Relaxed structures: I41/amd ZrSiO4(110) on Pm-3m SrZrO3(100)

3 cells of ZrSiO4(110) on 5 of SrZrO3(100), with [001] along [011]; the film is strained by +4.5% and −2.2% in the plane and −1.6% along its normal. The learned potential PET-MAD placed the film on the substrate, for up to three pairs of terminations. DFT then relaxed up to 6 Å on each side of the interface, with the rest of the substrate held and the rest of the film rigid, and the same atoms of each slab alone.

The interface (171 O, 24 Si, 25 Sr and 49 Zr atoms), relaxed in r2SCAN+rVV10:
269
Lattice="4.1398 4.1398 0 -12.4195 8.2797 0 0 0 51.84" pbc="T T F"
O -2.088 2.053 6.72
O 2.052 2.053 6.72
O -6.228 6.193 6.72
O -2.088 6.193 6.72
O -6.228 10.333 6.72
Sr 0.012 0.011 7.031
Sr -4.128 4.151 7.031
Sr 0.012 4.151 7.031
Sr -8.268 8.29 7.031
Sr -4.128 8.29 7.031
Zr -2.071 2.069 8.745
Zr 2.069 2.069 8.745
Zr -6.211 6.209 8.745
Zr -2.071 6.209 8.745
Zr -6.21 10.349 8.745
O -0.002 2.063 8.802
O -2.073 4.137 8.802
O 2.067 4.137 8.802
O -8.282 6.203 8.802
O -4.142 6.203 8.802
O -0.002 6.203 8.802
O -10.353 8.277 8.802
O -6.213 8.277 8.802
O -2.073 8.277 8.802
O -8.282 10.342 8.802
O -2.07 2.069 10.877
O 2.069 2.069 10.877
Sr -4.14 4.137 10.938
Sr 0 4.137 10.938
O -6.21 6.209 10.877
O -2.07 6.209 10.877
Sr -8.28 8.277 10.938
Sr -4.14 8.277 10.938
O -6.21 10.348 10.877
Sr -8.28 12.417 10.938
Zr -2.07 2.07 12.933
O 0 2.07 12.933
Zr 2.07 2.07 12.933
O -6.21 4.14 12.933
O -2.07 4.14 12.933
O 2.07 4.14 12.933
O -8.28 6.21 12.933
Zr -6.21 6.21 12.933
O -4.14 6.21 12.933
Zr -2.07 6.21 12.933
O 0 6.21 12.933
O -10.35 8.28 12.933
O -6.21 8.28 12.933
O -8.28 10.35 12.933
Zr -6.21 10.35 12.933
Sr 0 0 15.003
O -2.07 2.07 15.003
O 2.07 2.07 15.003
Sr -4.14 4.14 15.003
Sr 0 4.14 15.003
O -6.21 6.21 15.003
O -2.07 6.21 15.003
Sr -8.28 8.28 15.003
Sr -4.14 8.28 15.003
O -6.21 10.35 15.003
Zr -2.07 2.07 17.073
O 0 2.07 17.073
Zr 2.07 2.07 17.073
O -6.21 4.14 17.073
O -2.07 4.14 17.073
O 2.07 4.14 17.073
O -8.28 6.21 17.073
Zr -6.21 6.21 17.073
O -4.14 6.21 17.073
Zr -2.07 6.21 17.073
O 0 6.21 17.073
O -10.35 8.28 17.073
O -6.21 8.28 17.073
O -8.28 10.35 17.073
Zr -6.21 10.35 17.073
Sr 0 0 19.143
O -2.07 2.07 19.143
O 2.07 2.07 19.143
Sr -4.14 4.14 19.143
Sr 0 4.14 19.143
O -6.21 6.21 19.143
O -2.07 6.21 19.143
Sr -8.28 8.28 19.143
Sr -4.14 8.28 19.143
O -6.21 10.35 19.143
O -4.118 6.06 20.95
O 0.001 6.591 21.011
O -9.922 8.304 21.019
Zr -2.095 2.032 21.195
O 1.671 4.1 21.195
Zr -6.202 6.2 21.186
Zr -2.024 6.216 21.184
O -2.198 8.285 21.225
Zr -10.335 10.311 21.218
Zr -6.209 10.408 21.231
O -8.282 10.763 21.212
O -0.034 1.686 21.322
O -1.704 4.111 21.268
O -8.279 6.011 21.346
O -6.437 8.311 21.291
Sr -4.025 4.232 23.008
O -2.687 1.998 23.23
Sr 0.11 4.005 23.233
O -2.371 6.218 23.229
O -5.625 6.259 23.207
Sr -4.064 8.203 23.151
Sr -8.364 8.273 23.267
O -10.323 10.024 23.296
O -6.228 10.775 23.295
Sr -8.205 12.356 23.369
O -5.904 4.066 24.739
O -1.987 4.168 24.707
O -8.215 6.119 24.773
O -0.021 2.03 24.91
O -8.239 10.253 24.942
O 2.155 4.14 25.031
Zr -2.023 2.171 25.122
Zr -6.295 6.058 25.088
O -6.129 8.17 25.099
Zr -1.9 6.191 25.272
Zr -6.225 10.184 25.293
Zr 2.103 2.163 25.353
O -10.297 8.248 26.006
O -0.015 5.931 26.104
O -3.532 6.407 26.35
O -5.757 5.457 27.049
O -2.221 2.92 27.101
O 0.422 3.54 27.405
O -4.173 8.866 27.411
O -9.563 10.267 27.358
O -6.715 10.353 27.36
Si -1.008 3.329 28.102
Si -6.892 4.952 28.117
Zr 0.818 5.483 28.087
Zr -4.561 6.928 28.073
Zr -10.2 8.247 28.101
Si -8.14 10.325 28.116
O -1.156 4.813 28.812
O -2.572 7.621 28.836
O -8.261 8.912 28.91
O -7.998 11.751 28.894
O -1.272 2.043 29.053
O -6.633 6.202 29.102
O -4.088 2.77 29.45
O -3.813 5.502 29.456
O -9.35 6.867 29.517
O -11.011 9.654 29.528
O 1.678 4.149 29.599
O -5.463 8.252 29.606
Si -3.954 4.136 30.332
Zr -1.886 6.21 30.347
Zr -0.515 0.67 30.431
Si 1.558 2.742 30.389
Zr -7.412 7.588 30.426
Si -5.349 9.653 30.396
O -5.314 4.008 31.203
O -2.586 4.254 31.192
O -6.74 9.567 31.228
O -9.475 11.116 31.226
O 0.213 2.621 31.285
O -8.149 5.649 31.299
O -0.488 5.394 31.799
O -3.29 7.011 31.802
O -11.539 8.146 31.838
O -8.809 8.399 31.836
O -1.891 1.499 31.86
O -6.034 6.764 31.865
Zr -1.203 3.442 32.687
Zr -6.723 4.822 32.687
Si 0.869 5.512 32.687
Si -4.651 6.892 32.687
Si -10.171 8.272 32.687
Zr -8.103 10.342 32.687
O -3.143 2.738 33.549
O 0.737 4.147 33.549
O -4.782 5.527 33.549
O -10.302 6.907 33.549
O -4.523 8.258 33.549
O -10.043 9.638 33.549
O -0.383 2.048 34.124
O -2.024 4.838 34.122
O -7.543 6.218 34.122
O -1.763 7.568 34.124
O -7.282 8.948 34.124
O -8.924 11.738 34.122
Si -0.512 0.683 34.986
Zr 1.559 2.754 34.986
Zr -3.961 4.134 34.986
Si -1.892 6.203 34.986
Si -7.412 7.582 34.986
Zr -5.341 9.654 34.986
O 2.264 4.692 35.849
O -3.256 6.072 35.849
O -0.528 6.333 35.849
O -8.776 7.452 35.849
O -6.048 7.713 35.849
O -11.567 9.093 35.849
O -2.564 3.311 36.419
O 0.163 3.574 36.42
O -5.357 4.954 36.42
O -3.944 8.831 36.419
O -9.464 10.21 36.419
O -6.737 10.474 36.42
Si -1.201 3.442 37.283
Si -6.721 4.822 37.283
Zr 0.867 5.512 37.283
Zr -4.653 6.892 37.283
Zr -10.173 8.272 37.283
Si -8.101 10.342 37.283
O -1.333 2.077 38.145
O -1.073 4.808 38.145
O -6.593 6.188 38.145
O -2.712 7.596 38.145
O -8.232 8.976 38.145
O -7.973 11.708 38.145
O -4.094 2.768 38.718
O 1.687 4.118 38.72
O -3.833 5.498 38.72
O -9.352 6.878 38.72
O -5.474 8.288 38.718
O -10.993 9.668 38.718
Zr -0.511 0.684 39.582
Si 1.558 2.753 39.582
Si -3.962 4.133 39.582
Zr -1.891 6.204 39.582
Zr -7.411 7.584 39.582
Si -5.342 9.652 39.582
O 0.196 2.624 40.449
O -5.324 4.004 40.449
O -2.599 4.262 40.448
O -8.119 5.642 40.448
O -6.704 9.524 40.449
O -9.499 11.162 40.448
O -1.909 1.504 41.006
O -0.493 5.384 41.005
O -6.013 6.763 41.005
O -3.289 7.023 41.006
O -11.533 8.143 41.005
O -8.808 8.403 41.006
Zr -1.203 3.444 41.893
Zr -6.723 4.824 41.893
Si 0.869 5.512 41.857
Si -4.651 6.892 41.857
Si -10.171 8.272 41.857
Zr -8.103 10.344 41.893
O -3.173 2.754 42.708
O 0.766 4.133 42.709
O -4.754 5.513 42.709
O -10.274 6.893 42.709
O -4.553 8.273 42.708
O -10.073 9.653 42.708
O -0.553 2.069 43.393
O -1.856 4.822 43.385
O -7.375 6.202 43.385
O -1.933 7.589 43.393
O -7.452 8.969 43.393
O -8.755 11.722 43.385
Zr 1.557 2.752 44.051
Zr -3.963 4.132 44.051
Zr -5.343 9.651 44.051
Si -0.513 0.683 44.328
Si -1.893 6.203 44.328
Si -7.413 7.583 44.328
O 0.834 1.164 45.122
O 2.284 4.335 45.125
O -3.236 5.715 45.125
O -0.546 6.684 45.122
O -8.755 7.095 45.125
O -6.065 8.064 45.122

The strained slab of I41/amd ZrSiO4(110) alone (96 O, 24 Si and 24 Zr atoms), relaxed in r2SCAN+rVV10:
144
Lattice="4.1398 4.1398 0 -12.4195 8.2797 0 0 0 32" pbc="T T F"
O -2.552 2.969 7.023
O 0.155 3.908 7.025
O -5.365 5.288 7.025
O -3.932 8.489 7.023
O -9.452 9.869 7.023
O -6.745 10.808 7.025
Si -1.2 3.44 7.813
Si -6.72 4.82 7.814
Si -8.1 10.339 7.814
Zr 0.87 5.51 8.076
Zr -4.65 6.889 8.076
Zr -10.169 8.269 8.076
O -1.168 2.055 8.747
O -1.232 4.826 8.745
O -6.752 6.206 8.745
O -2.548 7.575 8.747
O -8.068 8.955 8.747
O -8.132 11.726 8.745
O -4.067 2.749 9.428
O 1.667 4.131 9.429
O -3.853 5.511 9.429
O -9.373 6.891 9.429
O -5.447 8.269 9.428
O -10.967 9.649 9.428
Zr -0.509 0.68 10.245
Zr -1.889 6.2 10.245
Zr -7.409 7.58 10.245
Si 1.56 2.75 10.278
Si -3.96 4.13 10.278
Si -5.34 9.649 10.278
O 0.197 2.623 11.129
O -5.323 4.003 11.129
O -2.596 4.256 11.127
O -8.115 5.636 11.128
O -6.703 9.522 11.129
O -9.495 11.156 11.128
O -1.907 1.499 11.687
O -0.492 5.38 11.686
O -6.011 6.76 11.686
O -3.286 7.019 11.687
O -11.531 8.14 11.686
O -8.806 8.399 11.687
Zr -1.201 3.44 12.553
Zr -6.721 4.82 12.553
Si 0.871 5.509 12.553
Si -4.649 6.889 12.553
Si -10.169 8.269 12.553
Zr -8.101 10.339 12.553
O -3.141 2.735 13.415
O 0.74 4.144 13.415
O -4.78 5.524 13.415
O -10.3 6.904 13.415
O -4.521 8.255 13.415
O -10.04 9.635 13.415
O -0.38 2.046 13.99
O -2.022 4.835 13.988
O -7.541 6.215 13.988
O -1.76 7.566 13.99
O -7.28 8.945 13.99
O -8.921 11.735 13.988
Si -0.51 0.68 14.852
Zr 1.561 2.751 14.851
Zr -3.959 4.131 14.851
Si -1.89 6.2 14.852
Si -7.41 7.58 14.852
Zr -5.339 9.651 14.851
O 2.266 4.689 15.715
O -3.253 6.069 15.715
O -0.525 6.33 15.714
O -8.773 7.449 15.715
O -6.045 7.71 15.714
O -11.565 9.09 15.714
O -2.562 3.308 16.285
O 0.165 3.571 16.286
O -5.355 4.951 16.286
O -3.942 8.828 16.285
O -9.462 10.208 16.285
O -6.734 10.471 16.286
Si -1.199 3.439 17.149
Si -6.719 4.819 17.149
Zr 0.869 5.51 17.149
Zr -4.651 6.89 17.149
Zr -10.171 8.27 17.149
Si -8.099 10.339 17.149
O -1.33 2.074 18.011
O -1.071 4.805 18.011
O -6.591 6.185 18.011
O -2.71 7.594 18.011
O -8.23 8.974 18.011
O -7.971 11.705 18.011
O -4.091 2.765 18.584
O 1.69 4.116 18.586
O -3.83 5.496 18.586
O -9.35 6.875 18.586
O -5.471 8.285 18.584
O -10.991 9.665 18.584
Zr -0.509 0.681 19.448
Si 1.56 2.75 19.448
Si -3.96 4.13 19.448
Zr -1.889 6.201 19.448
Zr -7.409 7.581 19.448
Si -5.34 9.65 19.448
O 0.198 2.621 20.315
O -5.321 4.001 20.315
O -2.597 4.26 20.314
O -8.117 5.639 20.314
O -6.701 9.521 20.315
O -9.497 11.159 20.314
O -1.906 1.501 20.872
O -0.491 5.381 20.87
O -6.011 6.761 20.87
O -3.286 7.021 20.872
O -11.53 8.141 20.87
O -8.806 8.401 20.872
Si 0.871 5.51 21.723
Si -4.649 6.89 21.723
Si -10.168 8.27 21.723
Zr -1.201 3.441 21.759
Zr -6.721 4.821 21.759
Zr -8.101 10.341 21.759
O -3.171 2.751 22.574
O 0.768 4.13 22.575
O -4.752 5.51 22.575
O -10.271 6.89 22.575
O -4.551 8.271 22.574
O -10.071 9.651 22.574
O -0.55 2.066 23.259
O -1.853 4.82 23.251
O -7.373 6.2 23.251
O -1.93 7.586 23.259
O -7.45 8.966 23.259
O -8.753 11.719 23.251
Zr 1.559 2.749 23.916
Zr -3.961 4.129 23.916
Zr -5.341 9.649 23.916
Si -0.511 0.68 24.194
Si -1.89 6.2 24.194
Si -7.41 7.58 24.194
O 0.837 1.162 24.988
O 2.287 4.332 24.991
O -3.233 5.712 24.991
O -0.543 6.682 24.988
O -8.753 7.092 24.991
O -6.063 8.062 24.988

The interface (171 O, 24 Si, 25 Sr and 49 Zr atoms), relaxed in r2SCAN+rVV10:
269
Lattice="4.1398 4.1398 0 -12.4195 8.2797 0 0 0 51.84" pbc="T T F"
Zr -2.072 2.065 6.614
O 0.002 2.064 6.627
O -6.204 4.136 6.626
O -2.064 4.136 6.626
O 2.075 4.136 6.626
O -8.278 6.204 6.627
Zr -6.212 6.205 6.614
O -4.138 6.204 6.627
Zr -2.072 6.205 6.614
O 0.002 6.204 6.627
O -10.344 8.276 6.626
O -6.204 8.276 6.626
Zr -10.352 10.345 6.614
O -8.278 10.344 6.627
Zr -6.212 10.345 6.614
Sr -4.148 4.134 8.447
Sr -0.008 4.134 8.447
Sr 4.132 4.134 8.447
Sr -8.287 8.274 8.447
Sr -4.148 8.274 8.447
O -2.065 2.068 8.567
O -6.205 6.208 8.567
O -2.065 6.208 8.567
O -10.345 10.348 8.567
O -6.205 10.348 8.567
Zr -2.069 2.069 10.659
O 0.004 2.07 10.654
Zr 2.07 2.069 10.659
O -6.196 4.139 10.656
O -2.056 4.139 10.656
O 2.084 4.139 10.656
O -8.275 6.21 10.654
Zr -6.209 6.209 10.659
O -4.136 6.21 10.654
Zr -2.069 6.209 10.659
O 0.004 6.21 10.654
O -10.336 8.279 10.656
O -6.196 8.279 10.656
O -8.275 10.35 10.654
Zr -6.209 10.349 10.659
Sr 0 0 12.705
O -2.07 2.07 12.705
O 2.07 2.07 12.705
Sr -4.14 4.14 12.705
Sr 0 4.14 12.705
O -6.21 6.21 12.705
O -2.07 6.21 12.705
Sr -8.28 8.28 12.705
Sr -4.14 8.28 12.705
O -6.21 10.35 12.705
Zr -2.07 2.07 14.775
O 0 2.07 14.775
Zr 2.07 2.07 14.775
O -6.21 4.14 14.775
O -2.07 4.14 14.775
O 2.07 4.14 14.775
O -8.28 6.21 14.775
Zr -6.21 6.21 14.775
O -4.14 6.21 14.775
Zr -2.07 6.21 14.775
O 0 6.21 14.775
O -10.35 8.28 14.775
O -6.21 8.28 14.775
O -8.28 10.35 14.775
Zr -6.21 10.35 14.775
Sr 0 0 16.845
O -2.07 2.07 16.845
O 2.07 2.07 16.845
Sr -4.14 4.14 16.845
Sr 0 4.14 16.845
O -6.21 6.21 16.845
O -2.07 6.21 16.845
Sr -8.28 8.28 16.845
Sr -4.14 8.28 16.845
O -6.21 10.35 16.845
Zr -2.07 2.07 18.914
O 0 2.07 18.914
Zr 2.07 2.07 18.914
O -6.21 4.14 18.914
O -2.07 4.14 18.914
O 2.07 4.14 18.914
O -8.28 6.21 18.914
Zr -6.21 6.21 18.914
O -4.14 6.21 18.914
Zr -2.07 6.21 18.914
O 0 6.21 18.914
O -10.35 8.28 18.914
O -6.21 8.28 18.914
O -8.28 10.35 18.914
Zr -6.21 10.35 18.914
O 1.936 1.991 20.918
O -2.01 2.277 20.936
Sr 0.013 4 20.89
Sr -4.12 8.243 20.878
Sr -12.299 8.275 20.925
Sr -8.445 8.283 20.945
Sr -4.11 3.886 20.998
O -2.11 6.413 20.985
O -6.378 6.356 21.071
O -5.997 10.252 21.052
O 2.515 4.142 22.665
O -0.024 5.754 22.753
O -10.529 8.288 22.886
O -8.251 10.011 22.88
Zr -2.103 2.002 23.015
Zr 2.084 2.119 22.998
Zr -6.223 6.209 23.033
O -4.166 6.532 23.038
O -0.008 2.416 23.079
O -2.547 4.078 23.062
Zr -2.094 6.099 23.102
O -5.948 4.192 23.299
Zr -6.224 10.308 23.265
O -8.248 6.005 23.421
O -6.328 8.158 23.795
Sr -0.105 0.072 24.848
Sr 0.032 4.123 24.9
O -2.235 1.65 24.976
O 2.261 2.402 24.954
O -1.718 6.032 25.046
Sr -8.579 8.565 25.049
Sr -4.163 3.807 25.123
Sr -4.104 7.993 25.068
O -6.393 10.972 25.127
O -4.846 5.837 26.325
O -2.937 8.797 27.115
O -1.207 3.445 27.213
O -11.027 9.225 27.25
O -8.313 10.098 27.221
O 0.202 6.708 27.316
O -5.523 8.205 27.335
Zr -5.825 6.192 27.9
Si -2.527 2.92 28.069
Si -9.675 9.738 28.058
Si -4.148 8.485 28.155
Zr -7.483 11.703 28.342
Zr -0.534 5.047 28.379
O 2.817 2.871 28.94
O 1.592 5.636 28.929
O -2.532 4.264 29.028
O -3.989 7.045 28.96
O -9.606 8.377 28.982
O -8.197 5.65 29.082
O -5.22 4.912 29.54
O 0.248 3.573 29.631
O 0.024 0.776 29.652
O -1.349 6.347 29.687
O -6.876 7.684 29.667
O -6.669 10.435 29.665
Si 0.137 2.178 30.479
Si -5.389 3.622 30.491
Zr 2.213 4.254 30.498
Zr -3.348 5.683 30.46
Zr -8.78 7.019 30.472
Si -6.749 9.036 30.513
O -1.232 2.07 31.326
O 1.492 2.33 31.337
O -2.621 7.624 31.325
O -4.033 3.728 31.357
O -8.134 8.996 31.36
O -5.404 9.221 31.391
O -1.918 4.833 31.912
O 0.805 5.09 31.898
O -7.447 6.208 31.948
O -4.712 6.453 31.909
O -10.243 7.86 31.905
O -8.829 11.74 31.919
Zr -2.626 2.889 32.779
Si -0.554 4.959 32.779
Si -6.074 6.339 32.779
Zr -4.005 8.409 32.779
Zr -9.525 9.789 32.779
Si -7.454 11.858 32.779
O -0.685 3.593 33.641
O -6.205 4.973 33.641
O -0.426 6.324 33.641
O -5.945 7.705 33.641
O -11.465 9.084 33.641
O -7.585 10.493 33.641
O -1.805 1.495 34.216
O 2.074 2.905 34.214
O -3.446 4.285 34.214
O -3.185 7.015 34.216
O -8.705 8.395 34.216
O -4.826 9.805 34.214
Zr 0.136 2.201 35.077
Si 2.205 4.269 35.077
Si -3.314 5.649 35.077
Si -8.834 7.029 35.077
Zr -1.244 7.721 35.077
Zr -6.763 9.101 35.077
O 0.842 4.139 35.941
O 3.57 4.4 35.94
O -4.678 5.519 35.941
O -1.95 5.78 35.94
O -10.198 6.899 35.941
O -7.47 7.16 35.94
O -3.987 2.757 36.51
O -1.259 3.021 36.512
O -5.367 8.277 36.51
O -2.639 8.54 36.512
O -10.886 9.657 36.51
O -8.159 9.92 36.512
Si -2.624 2.889 37.375
Zr -0.556 4.959 37.375
Zr -6.075 6.339 37.375
Si -4.004 8.409 37.375
Si -9.523 9.789 37.375
Zr -7.455 11.859 37.375
O -2.495 4.255 38.237
O -8.015 5.635 38.237
O 1.385 5.663 38.237
O -4.135 7.043 38.237
O -9.655 8.423 38.237
O -9.395 11.154 38.237
O 0.004 0.835 38.81
O 0.265 3.565 38.812
O -5.255 4.945 38.812
O -1.376 6.355 38.81
O -6.896 7.735 38.81
O -6.635 10.465 38.812
Si 0.135 2.2 39.674
Zr 2.206 4.271 39.673
Zr -3.314 5.651 39.673
Zr -8.833 7.031 39.673
Si -1.244 7.719 39.674
Si -6.764 9.099 39.674
O -1.226 2.071 40.54
O 1.498 2.329 40.539
O -4.022 3.709 40.539
O -2.606 7.59 40.54
O -8.126 8.97 40.54
O -5.402 9.229 40.539
O -1.916 4.83 41.096
O 0.809 5.09 41.097
O -7.435 6.21 41.096
O -4.711 6.47 41.097
O -10.231 7.85 41.097
O -8.815 11.73 41.096
Si -0.554 4.959 41.949
Si -6.073 6.339 41.949
Si -7.453 11.859 41.949
Zr -2.626 2.891 41.985
Zr -4.006 8.411 41.985
Zr -9.525 9.79 41.985
O -0.656 3.579 42.8
O -6.176 4.959 42.8
O -0.456 6.34 42.8
O -5.976 7.72 42.8
O -11.495 9.1 42.8
O -7.556 10.479 42.8
O -1.975 1.516 43.485
O 2.242 2.889 43.476
O -3.278 4.269 43.476
O -3.355 7.036 43.485
O -8.875 8.415 43.485
O -4.658 9.789 43.476
Zr 0.135 2.199 44.142
Zr -1.245 7.718 44.142
Zr -6.765 9.098 44.142
Si 2.205 4.269 44.42
Si -3.315 5.649 44.42
Si -8.835 7.029 44.42
O -0.588 0.611 45.213
O 0.862 3.781 45.216
O -4.658 5.161 45.216
O -1.968 6.131 45.213
O -7.488 7.511 45.213
O -6.038 10.681 45.216
